Relaxed surfaces of CsGeH3 (R3m)

Miller indices refer to the conventional cell with roughly a = 6.5 Å, c = 7.9 Å. A slab's termination, or an adsorbate's site, needn't be the most stable one. Unless it was free, the lattice is the bulk crystal's, which may come from another functional.

A (11-20) slab (5 Cs, 5 Ge and 15 H atoms), relaxed in r2SCAN+rVV10:
25
Lattice="4.5655 0 0 -0.0981 6.4211 0 0 0 31.6589" pbc="T T F"
H 2.219 2.072 8.236
Ge 2.157 3.382 9.147
Cs 4.55 0.078 9.394
H 0.599 3.176 9.465
H 2.554 2.544 10.454
H 2.286 5.385 11.431
H 0.766 0.088 12.602
Ge 2.368 0.111 12.553
Cs 0.05 3.243 12.584
H 2.357 5.442 13.723
H 2.394 2.173 14.681
Cs 0.071 0.012 15.829
H 0.735 3.266 15.829
Ge 2.338 3.289 15.829
H 2.394 2.173 16.978
H 2.357 5.442 17.936
H 0.766 0.088 19.057
Ge 2.368 0.111 19.106
Cs 0.05 3.243 19.075
H 2.286 5.385 20.228
H 2.554 2.544 21.205
H 0.599 3.176 22.194
Cs 4.55 0.078 22.265
Ge 2.157 3.382 22.511
H 2.219 2.072 23.423

A (10-10) slab (6 Cs, 6 Ge and 18 H atoms), relaxed in r2SCAN+rVV10 with the first 13 atoms held:
30
Lattice="6.4912 0 0 0 7.8223 0 0 0 27.7381" pbc="T T F"
H 3.246 2.066 11.938
H 1.148 7.281 12.053
H 5.343 7.281 12.053
Ge 3.246 1.162 13.264
Cs 3.246 5.151 13.264
H 0 4.673 13.812
H 2.097 2.066 13.927
H 4.394 2.066 13.927
Ge 0 3.77 15.137
Cs 0 7.758 15.137
H 3.246 7.281 15.685
H 1.148 4.673 15.8
H 5.343 4.673 15.8
H 3.246 4.652 8.237
Ge 3.246 3.56 9.389
Cs 3.246 7.437 9.668
H 0 7.389 10.064
H 2.117 4.334 10.217
H 4.375 4.334 10.217
Ge 0 6.408 11.338
Cs 0 2.591 11.413
Cs 3.246 2.57 17.034
Ge 3.246 6.532 17.103
H 0 2.071 17.562
H 2.094 7.499 17.641
H 4.397 7.499 17.641
Cs 0 5.534 18.831
Ge 0 1.598 19.102
H 1.155 2.656 19.445
H 5.336 2.656 19.445

A (02-21) slab (12 Cs, 12 Ge and 36 H atoms), relaxed in r2SCAN+rVV10 with the first 28 atoms held:
60
Lattice="6.4219 0 0 -0.1394 11.2023 0 0 0 32.2511" pbc="T T F"
H 1.041 0.61 13.126
H 4.182 6.211 13.126
Cs 6.37 3.731 13.48
Cs 3.089 9.332 13.48
H 4.252 1.159 13.9
H 3.091 3.141 13.9
H 0.971 6.761 13.9
H 6.232 8.742 13.9
Ge 3.131 1.834 14.829
Ge 6.272 7.435 14.829
H 4.252 2.49 15.771
H 0.971 8.091 15.771
Cs 0.018 0.01 16.126
Cs 3.159 5.611 16.126
H 1.041 3.04 16.545
H 6.302 5.022 16.545
H 4.182 8.641 16.545
H 3.021 10.623 16.545
Ge 6.342 3.714 17.474
Ge 3.061 9.316 17.474
H 1.041 4.371 18.417
H 4.182 9.972 18.417
Cs 3.229 1.891 18.771
Cs -0.052 7.492 18.771
H 6.372 1.301 19.19
H 4.252 4.921 19.19
H 3.091 6.902 19.19
H 0.971 10.522 19.19
H 4.228 8.828 8.433
Cs 6.24 11.197 8.385
H 0.024 4.904 8.496
H 3.085 10.844 8.54
H 1.162 2.879 8.637
Ge 6.242 3.525 9.241
Ge 2.954 9.38 9.218
H 0.599 4.026 10.546
H 3.856 9.854 10.453
Cs -0.057 7.224 10.634
Cs 3.139 2.015 10.865
H 3.112 6.926 11.234
H 6.31 1.252 11.252
H 4.249 4.91 11.251
H 0.918 10.479 11.255
Ge 3.098 5.595 12.12
Ge 6.209 11.144 12.18
Ge 0.019 0.008 20.15
Ge 3.144 5.606 20.126
H 1.171 0.683 21.031
H 4.28 6.268 21.056
Cs -0.003 3.594 21.293
Cs 3.084 9.493 21.427
H 3.108 3.177 21.823
H 0.843 6.588 21.929
H 4.114 1.158 22.076
H 6.093 8.547 22.051
Ge 3.199 2.076 23.003
Ge -0.064 7.323 23.025
H 4.482 2.842 23.598
H 1.217 8.01 23.688
Cs 3.072 5.537 23.839

A (12-32) slab (6 Cs, 6 Ge and 18 H atoms), relaxed in r2SCAN+rVV10 with the first 12 atoms held:
30
Lattice="6.4219 0 0 -0.0697 7.9357 0 0 0 27.6967" pbc="T T F"
H -0.019 3.035 11.924
H 2.031 5.68 12.039
H 5.242 4.903 12.585
Ge 6.362 3.958 13.236
Cs 6.265 7.9 13.199
H 3.192 0.38 13.791
H 5.242 3.025 13.906
H 2.031 2.248 14.452
Ge 3.151 1.303 15.103
Cs 3.054 5.245 15.066
H 6.333 5.661 15.658
H 2.031 0.37 15.773
H 6.176 0.662 8.121
H 5.127 2.566 8.952
Ge 0.039 1.73 9.261
Cs 6.219 5.638 9.437
H 3.024 5.639 9.975
H 5.703 0.841 10.363
H 1.939 7.546 10.715
Cs 3.132 2.535 11.273
Ge 3.096 6.593 11.265
H 5.194 7.51 16.364
Cs 6.219 2.671 16.877
Ge 6.243 6.497 17.026
H 2.876 3.186 17.386
H 5.066 5.562 17.565
Cs 3.037 7.647 18.703
Ge 2.862 3.717 18.908
H 1.811 2.574 19.307
H 4.109 2.779 19.261

A (01-12) slab (5 Cs, 5 Ge and 15 H atoms), relaxed in r2SCAN+rVV10 with the first 10 atoms held:
25
Lattice="4.5655 0 0 0 6.4912 0 0 0 30.3581" pbc="T T F"
H 0.612 0 12.536
Ge 2.216 0 12.521
Cs 4.455 3.246 12.457
H 2.196 2.097 14.611
H 2.196 4.394 14.611
Cs 4.406 0 15.668
H 0.563 3.246 15.747
Ge 2.167 3.246 15.731
H 2.147 1.148 17.822
H 2.147 5.343 17.822
H 2.271 2.075 8.263
H 2.271 4.417 8.263
Cs 4.494 0 9.242
Ge 2.285 3.246 9.353
H 0.691 3.246 9.47
H 2.257 1.152 11.412
H 2.257 5.339 11.412
Cs 4.371 3.246 18.815
H 0.502 0 18.939
Ge 2.105 0 18.937
H 2.125 2.11 21.204
H 2.125 4.381 21.204
H 0.27 3.246 21.889
Cs 4.342 0 21.993
Ge 1.824 3.246 22.303

A (13-41) slab (7 Cs, 7 Ge and 21 H atoms), relaxed in r2SCAN+rVV10 with the first 14 atoms held:
35
Lattice="6.4219 0 0 -3.0715 9.6897 0 0 0 27.7182" pbc="T T F"
H 0.12 2.544 11.789
H -0.971 5.708 11.883
Ge 0.08 1.033 12.326
H 2.24 6.026 12.777
Cs 0.122 8.614 13.076
H 3.401 7.933 13.318
H 5.381 1.407 13.412
Ge 3.361 6.421 13.855
H 2.17 1.725 14.306
Cs 0.052 4.313 14.605
H 3.331 3.631 14.847
H 2.24 6.796 14.941
Ge 3.291 2.12 15.384
H -0.971 7.113 15.835
H -0.992 9.641 7.96
H 3.23 1.815 8.738
Cs 0.062 2.188 8.809
Ge 3.352 0.207 8.891
H -1.282 5.019 9.701
H 2.447 0.241 10.209
H -0.078 6.95 10.158
Cs 3.234 7.615 10.221
Ge -0.018 5.421 10.62
H 5.343 0.703 11.237
Cs 3.242 3.22 11.868
H -0.151 9.184 16.263
H 2.214 2.464 16.49
Cs 6.301 0.198 16.579
Ge 0.055 7.725 16.907
H 5.291 3.018 17.266
H 0.068 4.886 17.688
Cs 3.143 5.344 17.741
H -1.111 7.925 17.968
Ge -0.046 3.44 18.384
H -1.173 3.942 19.377
